Relaxed crystal structures

SrYSi4N7 (P63mc), relaxed in r2SCAN+rVV10:
{"group": "P6_3mc", "cell": {"a": 6.006, "c": 9.795}, "sites": [["Sr", "2b", "1/3", "2/3", 0], ["Y", "2b", "1/3", "2/3", 0.3699], ["Si", "2a", 0, 0, 0.4463], ["Si", "6c", 0.1737, 0.8263, 0.6795], ["N", "2a", 0, 0, 0.2557], ["N", "6c", 0.1529, 0.8471, 0.5066], ["N", "6c", 0.4884, 0.5116, 0.7314]]}

K2ZrSi3O9 (P63/m), relaxed in r2SCAN+rVV10:
{"group": "P6_3/m", "cell": {"a": 6.887, "c": 10.212}, "sites": [["K", "4f", "1/3", "2/3", 0.0532], ["Zr", "2b", 0, 0, 0], ["Si", "6h", 0.3855, 0.1212, 0.25], ["O", "6h", 0.4813, 0.3929, 0.25], ["O", "12i", 0.0117, 0.7573, 0.6164]]}

KSiH3 (Pnma), relaxed in r2SCAN+rVV10:
{"group": "Pnma", "cell": {"a": 8.674, "b": 5.266, "c": 6.761}, "sites": [["K", "4c", 0.1888, 0.25, 0.1515], ["Si", "4c", 0.0446, 0.25, 0.653], ["H", "4c", 0.3711, 0.25, 0.8034], ["H", "8d", 0.0786, 0.0377, 0.8047]]}
